Relaxed structures: Cr on CdZnTe2(110)

The contact is strained to fit the semiconductor's face, in one or more orientations, and the learned potential PET-MAD chose the terminations. DFT then relaxed each cell, with the semiconductor's middle held.

A periodic cell with two interfaces (Cd24Cr126Te55Zn27), relaxed in r2SCAN:
232
Lattice="-8.9355 0 0 -4.4678 -12.7527 0 -1.5909 -0.2432 41.8383" pbc="T T T"
Zn -13.403 -12.753 1.117
Zn -8.936 -12.753 1.117
Te -11.169 -11.288 1.117
Te -6.702 -11.288 1.117
Zn -8.935 -6.376 1.117
Zn -4.468 -6.376 1.117
Te -6.702 -4.912 1.117
Te -2.234 -4.912 1.117
Cd -11.169 -9.565 3.351
Cd -6.702 -9.565 3.351
Te -8.936 -7.841 3.351
Te -4.468 -7.841 3.351
Cd -6.702 -3.188 3.351
Cd -2.234 -3.188 3.351
Te -8.935 -1.464 3.351
Te -4.468 -1.464 3.351
Zn -13.403 -12.753 5.585
Zn -8.936 -12.753 5.585
Te -11.169 -11.288 5.585
Te -6.702 -11.288 5.585
Zn -8.935 -6.376 5.585
Zn -4.468 -6.376 5.585
Te -6.702 -4.912 5.585
Te -2.234 -4.912 5.585
Te -4.479 -7.952 7.7
Cd -11.107 -9.578 7.792
Cd -6.705 -3.137 7.774
Te -8.969 -1.474 7.793
Te -4.433 -1.443 7.823
Cd -6.763 -9.661 7.881
Te -8.928 -7.829 7.856
Cd -2.234 -3.272 7.937
Zn -4.432 -6.153 9.507
Zn -8.816 -12.432 9.832
Zn -13.674 -12.786 10.046
Te -6.606 -4.887 10.022
Te -11.238 -11.266 10.051
Te -6.649 -11.044 10.278
Cd -8.962 -6.434 10.418
Te -2.431 -4.849 10.4
Cd -6.555 -2.633 11.711
Te -9.226 -2.118 11.724
Cd -10.719 -9.173 11.789
Te -4.286 -1.124 12.117
Te -8.128 -8.169 12.673
Zn -2.999 -3.338 12.748
Te -4.026 -7.953 13.332
Te -5.705 -12.321 14.109
Te -10.12 -5.441 14.139
Te -10.225 -11.004 14.18
Te -5.648 -4.165 14.17
Zn -10.12 -2.479 14.312
Zn -5.88 -9.534 14.433
Zn -5.813 -1.099 14.37
Cr -10.372 -8.187 14.472
Cr -7.837 -8.153 15.376
Cr -3.133 -3.988 15.37
Cr -3.183 -1.088 15.408
Cr -12.149 -12.393 15.49
Cr -7.641 -11.048 15.525
Cr -12.078 -9.532 15.488
Cr -3.066 -6.791 15.503
Cr -7.533 -5.423 15.55
Cr -7.603 -2.561 15.48
Cr -9.351 -12.432 16.328
Cr -9.383 -9.559 16.265
Cr -4.946 -8.114 16.293
Cr -9.391 -6.81 16.321
Cr -9.35 -3.956 16.287
Cr -4.879 -2.541 16.265
Cr -9.354 -1.079 16.281
Cr -4.935 -11.023 16.351
Cr -4.902 -5.35 16.372
Cr -6.721 -12.437 17.141
Cr -6.734 -9.574 17.112
Cr -6.718 -3.946 17.143
Cr -2.257 -2.517 17.082
Cr -6.731 -1.121 17.108
Cr -11.192 -11.021 17.167
Cr -11.211 -8.186 17.186
Cr -6.736 -6.767 17.165
Cr -11.158 -5.344 17.173
Cr -12.989 -12.433 18.09
Cr -8.516 -11.027 18.108
Cr -4.058 -9.587 18.08
Cr -8.509 -8.19 18.104
Cr -4.048 -6.773 18.078
Cr -8.509 -5.344 18.113
Cr -4.034 -3.928 18.051
Cr -8.524 -2.508 18.069
Cr -4.051 -1.106 18.061
Cr -5.822 -2.515 18.945
Cr -1.363 -1.102 18.942
Cr -10.298 -12.438 18.968
Cr -5.824 -11.021 18.976
Cr -10.294 -9.611 18.963
Cr -5.826 -8.191 18.967
Cr -10.293 -6.766 18.981
Cr -5.819 -5.351 18.991
Cr -10.293 -3.926 18.957
Cr -7.608 -12.433 19.839
Cr -7.602 -9.602 19.849
Cr -7.602 -3.931 19.836
Cr -3.132 -2.515 19.828
Cr -7.605 -1.099 19.837
Cr -12.076 -11.02 19.853
Cr -12.079 -8.185 19.868
Cr -7.601 -6.767 19.857
Cr -3.131 -5.348 19.853
Cr -13.863 -12.437 20.747
Cr -4.914 -3.921 20.736
Cr -9.393 -2.514 20.74
Cr -4.922 -1.093 20.741
Cr -9.395 -11.016 20.764
Cr -4.921 -9.596 20.753
Cr -9.397 -8.182 20.759
Cr -4.916 -6.763 20.752
Cr -9.386 -5.347 20.76
Cr -11.181 -12.434 21.645
Cr -6.707 -11.017 21.639
Cr -6.703 -5.353 21.644
Cr -2.242 -3.927 21.632
Cr -6.709 -2.512 21.633
Cr -2.237 -1.099 21.631
Cr -11.179 -9.598 21.656
Cr -6.712 -8.185 21.659
Cr -11.182 -6.765 21.662
Cr -8.497 -12.429 22.545
Cr -8.488 -9.598 22.529
Cr -8.489 -6.768 22.527
Cr -4.022 -5.351 22.546
Cr -8.493 -3.935 22.534
Cr -4.029 -2.514 22.529
Cr -8.495 -1.1 22.548
Cr -12.958 -11.016 22.555
Cr -4.033 -8.184 22.563
Cr -5.803 -12.442 23.427
Cr -10.271 -11.01 23.447
Cr -5.804 -9.607 23.429
Cr -10.279 -8.185 23.443
Cr -5.797 -6.767 23.424
Cr -10.266 -5.357 23.424
Cr -5.802 -3.925 23.41
Cr -10.274 -2.527 23.42
Cr -5.809 -1.08 23.428
Cr -12.049 -12.419 24.327
Cr -7.577 -11.025 24.286
Cr -12.062 -9.593 24.33
Cr -7.596 -8.188 24.349
Cr -7.571 -5.348 24.288
Cr -3.105 -3.955 24.304
Cr -7.582 -2.509 24.312
Cr -3.114 -1.107 24.296
Cr -12.056 -6.761 24.352
Cr -9.384 -9.617 25.199
Cr -9.382 -6.748 25.182
Cr -4.917 -5.338 25.247
Cr -4.902 -2.485 25.218
Cr -9.371 -12.416 25.292
Cr -4.909 -11.027 25.257
Cr -4.879 -8.164 25.28
Cr -9.353 -3.941 25.258
Cr -9.374 -1.132 25.264
Cr -6.673 -3.921 26.047
Cr -6.717 -12.47 26.058
Cr -11.174 -10.951 26.104
Cr -6.722 -9.625 26.068
Cr -6.746 -6.725 26.085
Cr -11.178 -5.343 26.079
Cr -2.28 -2.569 26.063
Cr -6.752 -1.078 26.104
Cr -11.148 -8.154 26.198
Cr -12.924 -12.493 26.917
Cr -8.383 -10.947 26.899
Cr -12.877 -9.563 26.898
Cr -8.466 -5.454 26.878
Cr -4.025 -3.914 26.891
Cr -3.942 -1.139 26.905
Cr -3.944 -6.729 26.958
Cr -8.467 -2.65 26.977
Zn -8.639 -8.223 27.142
Zn -10.317 -12.356 28.03
Zn -5.952 -11.085 28.06
Zn -6.089 -5.348 28.147
Te -5.852 -8.198 28.189
Te -5.911 -2.428 28.22
Te -10.364 -1.269 28.166
Cd -10.563 -7.167 28.769
Te -12.367 -10.959 29.145
Te -3.655 -5.082 29.251
Te -8.586 -4.565 29.265
Te -8.277 -11.39 29.509
Te -10.504 -7.987 31.642
Te -6.072 -1.567 31.749
Te -6.071 -7.951 31.762
Te -10.534 -1.592 31.785
Cd -8.266 -9.651 31.921
Cd -12.79 -9.592 31.995
Cd -8.294 -3.19 32.058
Cd -3.846 -3.18 32.069
Te -12.755 -11.529 34.006
Te -8.302 -11.515 34.021
Zn -6.051 -6.67 34.023
Zn -10.513 -6.612 33.978
Te -8.276 -5.176 34.018
Te -3.824 -5.179 34.014
Zn -6.049 -0.266 34.011
Zn -1.606 -0.252 34.019
Cd -12.76 -9.808 36.254
Cd -8.293 -9.808 36.254
Te -10.526 -8.084 36.254
Te -6.059 -8.084 36.254
Cd -8.293 -3.431 36.254
Cd -3.825 -3.431 36.254
Te -10.526 -1.708 36.254
Te -6.059 -1.708 36.254
Te -12.76 -11.531 38.487
Te -8.293 -11.531 38.487
Zn -10.526 -6.62 38.487
Zn -6.059 -6.62 38.487
Te -8.293 -5.155 38.487
Te -3.825 -5.155 38.487
Zn -6.059 -0.243 38.487
Zn -1.591 -0.243 38.487
Cd -12.76 -9.808 40.721
Cd -8.293 -9.808 40.721
Te -10.526 -8.084 40.721
Te -6.059 -8.084 40.721
Cd -8.293 -3.431 40.721
Cd -3.825 -3.431 40.721
Te -10.526 -1.708 40.721
Te -6.059 -1.708 40.721

A periodic cell with two interfaces (Cd10Cr62Te27Zn10), relaxed in r2SCAN:
109
Lattice="4.4678 6.3763 0 -4.4678 6.3763 0 0.7734 -1.3678 39.2285" pbc="T T T"
Zn 0 0 1.117
Zn 0 6.376 1.117
Te -2.234 7.841 1.117
Te 2.234 7.841 1.117
Cd -2.234 3.188 3.351
Cd 2.234 3.188 3.351
Te 0 4.912 3.351
Te 0 11.288 3.351
Zn 0 0 5.585
Zn 0 6.376 5.585
Te -2.234 7.841 5.585
Te 2.234 7.841 5.585
Cd -2.222 3.437 7.557
Cd 2.23 3.435 7.559
Te 0.003 11.398 7.749
Te 0.004 5.074 8.001
Te 0 2.292 10.823
Te -1.491 8.39 10.754
Te 1.491 8.398 10.755
Zn -0.003 5.241 11.005
Te -2.814 5.337 11.012
Te 2.809 5.332 11.01
Cr -2.963 7.646 12.87
Cr 2.96 7.646 12.866
Cr 0 7.653 12.909
Cr 2.976 3.454 13.003
Cr 1.488 9.831 13.004
Cr -0.003 11.9 13.001
Cr -0.003 3.5 13.073
Cr -1.441 5.518 13.114
Cr 1.437 5.524 13.112
Cr -0.001 1.299 14.804
Cr -1.502 3.397 14.835
Cr 1.502 3.4 14.835
Cr -1.49 7.686 14.822
Cr 1.486 7.688 14.824
Cr -0.003 9.792 14.808
Cr -2.972 5.563 14.893
Cr -0.002 5.582 14.941
Cr 2.97 5.564 14.889
Cr 1.485 1.311 16.75
Cr -0.003 3.425 16.751
Cr 2.985 3.43 16.764
Cr -1.5 5.554 16.782
Cr 1.495 5.554 16.783
Cr 4.467 5.558 16.761
Cr 0 7.712 16.756
Cr 2.984 7.686 16.751
Cr 1.482 9.808 16.767
Cr -1.497 3.432 18.649
Cr 0.004 5.567 18.642
Cr -0.004 1.316 18.651
Cr 1.492 3.43 18.652
Cr -2.989 5.568 18.666
Cr 2.987 5.567 18.663
Cr -1.491 7.684 18.654
Cr 1.487 7.684 18.653
Cr 0.005 9.808 18.651
Cr 1.496 1.315 20.545
Cr 2.983 3.439 20.546
Cr 0.012 3.456 20.542
Cr 4.463 5.545 20.529
Cr -1.498 5.565 20.548
Cr 1.499 5.56 20.542
Cr 0.003 7.68 20.549
Cr 1.488 9.807 20.544
Cr 2.969 7.691 20.552
Cr -0.025 1.289 22.433
Cr -1.476 3.444 22.432
Cr 1.519 3.433 22.423
Cr -1.506 7.701 22.432
Cr -2.915 5.566 22.468
Cr -0.012 5.598 22.532
Cr 2.941 5.551 22.481
Cr 1.518 7.665 22.47
Cr -0.018 9.796 22.494
Cr 1.465 1.415 24.235
Cr 0.039 3.427 24.228
Cr 1.574 9.701 24.211
Cr 1.442 5.5 24.3
Cr -1.449 5.632 24.332
Cr 2.928 3.272 24.371
Cr 2.914 7.797 24.375
Cr 0.055 7.662 24.453
Te 4.47 5.51 24.69
Te -1.458 3.794 26.306
Zn 1.396 3.991 26.437
Te -1.689 7.708 26.419
Te 1.625 6.902 26.511
Te 0.666 10.166 29.128
Te 0.845 3.551 29.18
Cd -1.597 2.175 29.444
Cd -1.352 8.313 29.453
Zn 0.82 5.014 31.406
Te -1.45 6.408 31.445
Te 3.003 6.525 31.377
Zn 0.735 11.35 31.418
Te 0.773 3.544 33.644
Cd -1.46 8.197 33.644
Cd 3.007 8.197 33.644
Te 0.773 9.92 33.644
Zn 0.773 5.009 35.878
Te -1.461 6.473 35.878
Te 3.007 6.473 35.878
Zn 0.773 11.385 35.878
Te 0.773 3.544 38.112
Cd -1.46 8.197 38.112
Cd 3.007 8.197 38.112
Te 0.773 9.92 38.112

A periodic cell with two interfaces (Cd18Cr111Te41Zn19), relaxed in r2SCAN:
189
Lattice="4.4678 6.3763 0 -8.9355 6.3763 0 -2.9997 2.7103 43.7578" pbc="T T T"
Zn -4.468 6.376 1.117
Zn 0 6.376 1.117
Te -6.702 7.841 1.117
Te -2.234 7.841 1.117
Te 2.234 7.841 1.117
Zn -4.468 12.753 1.117
Cd -2.234 3.188 3.351
Te -4.468 4.912 3.351
Te 0 4.912 3.351
Cd -6.702 9.565 3.351
Cd -2.234 9.564 3.351
Te -4.468 11.288 3.351
Zn -4.468 6.376 5.585
Zn 0 6.376 5.585
Te -6.702 7.841 5.585
Te -2.234 7.841 5.585
Te 2.234 7.841 5.585
Zn -4.468 12.753 5.585
Te -4.49 4.868 7.75
Te -0.026 4.875 7.769
Cd -6.666 9.577 7.841
Cd -2.243 3.101 7.874
Cd -2.316 9.532 7.864
Te -4.479 11.381 7.88
Zn -0.1 6.46 9.908
Zn -4.497 6.256 10.052
Zn -8.934 6.565 10.111
Te -6.628 7.904 10.158
Te -2.298 7.911 10.188
Te 2.107 7.873 10.21
Cd -3.148 4.121 11.298
Cd -1.498 10.402 11.621
Te -0.43 4.746 11.896
Te -4.166 11.301 12.208
Cd -6.733 9.856 12.284
Te -3.115 6.584 14.527
Te -0.921 2.357 14.64
Zn -0.917 5.125 14.573
Te -5.984 8.158 14.642
Te -0.83 9.712 14.577
Te 1.686 5.849 14.657
Zn -3.317 11.644 14.681
Cr -4.258 5 16.63
Cr -2.03 8.177 16.61
Cr 0.214 4.206 16.712
Cr -6.565 6.575 16.734
Cr -4.317 7.43 16.685
Cr 2.432 7.412 16.739
Cr -2.106 10.62 16.677
Cr -2.027 3.42 16.81
Cr -2.05 5.818 16.807
Cr 0.216 6.597 16.812
Cr 0.2 8.992 16.829
Cr -4.274 9.798 16.764
Cr -8.697 8.167 16.872
Cr -6.536 9.024 16.938
Cr -6.447 11.349 16.9
Cr -4.304 12.181 16.961
Cr -5.402 5.813 18.706
Cr -3.175 9.005 18.709
Cr -0.935 9.797 18.74
Cr -0.935 2.634 18.79
Cr -3.181 4.237 18.785
Cr -0.919 5.01 18.796
Cr 1.295 5.821 18.802
Cr -3.165 6.61 18.753
Cr -0.951 7.418 18.776
Cr -5.401 8.195 18.819
Cr 1.316 8.201 18.803
Cr -3.168 11.391 18.82
Cr -7.619 7.409 18.885
Cr -7.642 9.808 18.863
Cr -5.399 10.574 18.904
Cr -5.402 12.994 18.859
Cr -2.059 3.434 20.84
Cr 0.184 4.225 20.839
Cr -4.293 5.023 20.808
Cr -2.053 5.821 20.823
Cr 0.171 6.622 20.841
Cr -4.284 7.409 20.813
Cr 2.414 7.412 20.846
Cr -2.058 8.211 20.813
Cr 0.177 9.007 20.823
Cr -2.049 10.594 20.816
Cr -6.52 6.615 20.862
Cr -8.757 8.211 20.89
Cr -6.518 9.001 20.9
Cr -4.29 9.801 20.865
Cr -6.522 11.4 20.889
Cr -4.279 12.188 20.894
Cr -0.938 2.635 22.884
Cr -3.179 4.227 22.857
Cr -0.942 5.023 22.875
Cr -5.408 5.819 22.882
Cr 1.295 5.82 22.893
Cr -3.176 6.621 22.869
Cr -7.638 7.411 22.926
Cr -0.941 7.417 22.857
Cr -5.407 8.21 22.916
Cr 1.294 8.215 22.875
Cr -3.173 9.005 22.884
Cr -7.637 9.809 22.925
Cr -0.948 9.805 22.872
Cr -5.402 10.602 22.916
Cr -3.173 11.402 22.913
Cr -5.408 12.992 22.925
Cr -2.057 3.428 24.915
Cr -4.298 5.026 24.905
Cr -2.06 5.826 24.885
Cr 0.18 6.62 24.899
Cr -4.297 7.413 24.947
Cr -2.058 8.209 24.925
Cr 0.169 9.006 24.887
Cr -8.756 10.6 24.932
Cr -2.062 10.606 24.946
Cr -6.515 13.796 24.929
Cr -6.527 6.619 24.97
Cr -8.749 8.21 24.967
Cr -6.518 9.016 24.965
Cr -4.291 9.806 24.965
Cr -6.525 11.406 24.978
Cr -4.294 12.193 24.966
Cr -3.179 4.225 26.874
Cr -0.923 5.044 26.93
Cr -0.929 7.406 26.93
Cr 1.283 8.19 26.945
Cr -5.414 5.812 26.995
Cr -3.178 6.604 26.965
Cr -7.641 7.417 27.001
Cr -5.403 8.214 27.04
Cr -9.868 9.007 26.966
Cr -3.169 8.994 26.996
Cr -7.636 9.819 27.031
Cr -0.936 9.804 26.966
Cr -5.403 10.61 27.023
Cr -3.178 11.394 27.04
Cr -7.659 12.226 26.982
Cr -5.41 12.998 27.044
Cr -2.088 3.451 28.833
Cr -4.224 4.981 28.896
Cr -2.016 5.796 28.884
Cr -1.985 8.145 28.934
Cr 0.213 8.954 28.894
Cr -6.535 6.616 29.043
Cr -8.773 8.231 29.009
Cr -6.541 9.021 29.046
Cr -4.267 9.792 29.039
Cr -8.786 10.657 28.992
Cr -6.624 11.479 29.031
Cr -4.258 7.378 29.066
Cr -2.037 10.523 29.069
Cr -4.299 12.227 29.066
Cr -6.577 13.853 29.061
Te 0.103 6.629 30.364
Te -5.339 5.485 31.105
Zn -7.564 7.662 31.147
Zn -3.105 8.814 31.097
Te -9.978 9.304 31.099
Te -5.454 10.692 31.226
Te -2.963 7.822 33.605
Te 1.512 7.764 33.721
Cd -0.701 6.172 33.833
Te -7.503 7.57 33.794
Cd -5.345 12.309 33.772
Cd -5.147 6.093 33.973
Zn -2.971 9.123 35.948
Te -5.237 10.526 35.934
Te -9.715 10.608 35.875
Zn -2.936 2.65 35.961
Te -5.17 4.16 35.956
Zn -7.504 9.14 35.971
Cd -5.234 5.898 38.173
Cd -0.766 5.898 38.173
Te -7.468 7.622 38.173
Te -3 7.622 38.173
Cd -5.234 12.275 38.173
Te -7.468 13.998 38.173
Zn -3 2.71 40.407
Zn -7.468 9.087 40.407
Zn -3 9.087 40.407
Te -9.701 10.551 40.407
Te -5.234 10.551 40.407
Te -0.766 10.551 40.407
Cd -5.234 5.898 42.641
Cd -0.766 5.898 42.641
Te -7.468 7.622 42.641
Te -3 7.622 42.641
Cd -5.234 12.275 42.641
Te -7.468 13.998 42.641

A periodic cell with two interfaces (Cd15Cr87Te39Zn18), relaxed in r2SCAN:
159
Lattice="0 6.3763 0 -13.4033 0 0 -0.7739 0.5744 38.7951" pbc="T T T"
Te -11.169 1.464 1.117
Te -6.702 1.464 1.117
Te -2.234 1.464 1.117
Zn -13.403 6.376 1.117
Zn -8.935 6.376 1.117
Zn -4.468 6.376 1.117
Cd -11.169 3.188 3.351
Cd -6.702 3.188 3.351
Cd -2.234 3.188 3.351
Te -13.403 4.912 3.351
Te -8.935 4.912 3.351
Te -4.468 4.912 3.351
Te -11.169 1.464 5.585
Te -6.702 1.464 5.585
Te -2.234 1.464 5.585
Zn -13.403 6.376 5.585
Zn -8.936 6.376 5.585
Zn -4.468 6.376 5.585
Cd -6.478 3.498 7.432
Te -9.018 4.661 7.55
Te -13.435 4.868 7.734
Cd -2.352 3.184 7.934
Te -4.396 5.126 7.905
Cd -11.318 2.959 8.001
Zn -9.491 5.926 9.702
Zn -0.197 6.515 9.771
Te -11.252 1.28 10.354
Te -1.711 2.053 10.636
Te -5.14 2.648 11.447
Te -7.725 0.647 11.498
Te -9.117 3.835 11.487
Te -3.877 5.845 11.506
Te -12.901 4.679 11.637
Cr -3.108 1.686 13.035
Cr -9.74 1.676 13.119
Cr -0.65 2.749 13.09
Zn -1.731 5.46 13.058
Cr -5.712 0.426 13.161
Cr -12.426 0.477 13.218
Cr -7.163 2.867 13.17
Cr -10.992 4.186 13.302
Cr -4.456 4.186 13.345
Cr -8.426 5.441 13.354
Cr -5.112 2.256 14.446
Cr -13.087 4.805 14.436
Cr -7.77 1.031 14.461
Cr -0.932 1.034 14.463
Cr -11.725 2.28 14.47
Cr -9.104 3.5 14.506
Cr -2.437 3.455 14.474
Cr -6.442 4.819 14.524
Cr -10.42 6.1 14.498
Cr -3.74 6.144 14.453
Cr -1.718 5.438 15.826
Cr -12.426 0.341 15.913
Cr -5.726 0.353 15.904
Cr -9.765 1.631 15.924
Cr -3.061 1.636 15.862
Cr -7.081 2.897 15.93
Cr -0.368 2.896 15.857
Cr -11.13 4.18 15.941
Cr -4.412 4.19 15.937
Cr -8.428 5.451 15.968
Cr -1.059 0.984 17.25
Cr -5.072 2.267 17.246
Cr -7.753 0.986 17.278
Cr -11.784 2.265 17.277
Cr -9.094 3.535 17.287
Cr -2.383 3.544 17.251
Cr -13.114 4.823 17.258
Cr -6.413 4.816 17.291
Cr -10.444 6.084 17.29
Cr -3.732 6.084 17.26
Cr -3.058 1.624 18.636
Cr -0.382 2.901 18.644
Cr -1.728 5.457 18.636
Cr -12.452 0.348 18.683
Cr -5.74 0.351 18.688
Cr -9.765 1.621 18.686
Cr -7.084 2.904 18.685
Cr -11.114 4.178 18.679
Cr -4.4 4.173 18.674
Cr -8.427 5.45 18.693
Cr -1.057 0.98 20.045
Cr -5.084 2.266 20.032
Cr -2.397 3.54 20.05
Cr -7.764 0.973 20.084
Cr -11.783 2.254 20.078
Cr -9.094 3.531 20.089
Cr -13.112 4.812 20.059
Cr -6.411 4.816 20.089
Cr -10.434 6.093 20.092
Cr -3.731 6.103 20.066
Cr -9.748 1.613 21.439
Cr -3.057 1.635 21.377
Cr -13.781 2.903 21.405
Cr -7.063 2.921 21.425
Cr -11.124 4.156 21.432
Cr -4.403 4.177 21.437
Cr -8.453 5.438 21.446
Cr -1.733 5.46 21.41
Cr -5.754 0.336 21.509
Cr -12.434 0.351 21.488
Cr -1.073 1.004 22.843
Cr -4.999 2.318 22.781
Cr -2.362 3.578 22.833
Cr -7.817 0.911 22.87
Cr -11.786 2.266 22.863
Cr -9.127 3.519 22.89
Cr -13.142 4.752 22.864
Cr -6.42 4.79 22.898
Cr -10.424 6.091 22.912
Cr -3.704 6.051 22.892
Cr -3.007 1.693 24.001
Cr -7.167 2.793 24.004
Cr -9.832 1.694 24.144
Cr -13.765 2.872 24.111
Cr -11.187 4.199 24.067
Cr -1.736 5.345 24.142
Cr -4.307 4.214 24.191
Cr -8.322 5.422 24.168
Zn -5.742 0.483 24.328
Zn -12.548 6.644 24.401
Te -6.473 4.369 25.818
Zn -10.404 5.892 25.796
Te -3.525 6.373 25.817
Te -2.273 3.286 25.927
Te -7.987 1.212 25.951
Te -11.793 2.46 25.976
Te -9.845 5.504 28.577
Te -0.702 5.714 28.617
Cd -12.087 3.806 28.799
Te -5.22 5.63 28.937
Cd -2.907 4.066 28.976
Cd -7.495 4.117 29.14
Zn -9.765 0.533 30.899
Zn -0.737 0.508 30.941
Te -11.947 2.04 30.962
Te -7.52 2.013 30.963
Te -2.934 2.073 30.956
Zn -5.186 0.665 31.076
Cd -11.943 3.763 33.21
Cd -7.476 3.763 33.21
Cd -3.008 3.763 33.21
Te -9.709 5.486 33.21
Te -5.242 5.486 33.21
Te -0.774 5.486 33.21
Zn -9.709 0.574 35.444
Zn -5.242 0.574 35.444
Zn -0.774 0.574 35.444
Te -11.943 2.039 35.444
Te -7.476 2.039 35.444
Te -3.008 2.039 35.444
Cd -11.943 3.763 37.678
Cd -7.476 3.763 37.678
Cd -3.008 3.763 37.678
Te -9.709 5.486 37.678
Te -5.242 5.486 37.678
Te -0.774 5.486 37.678
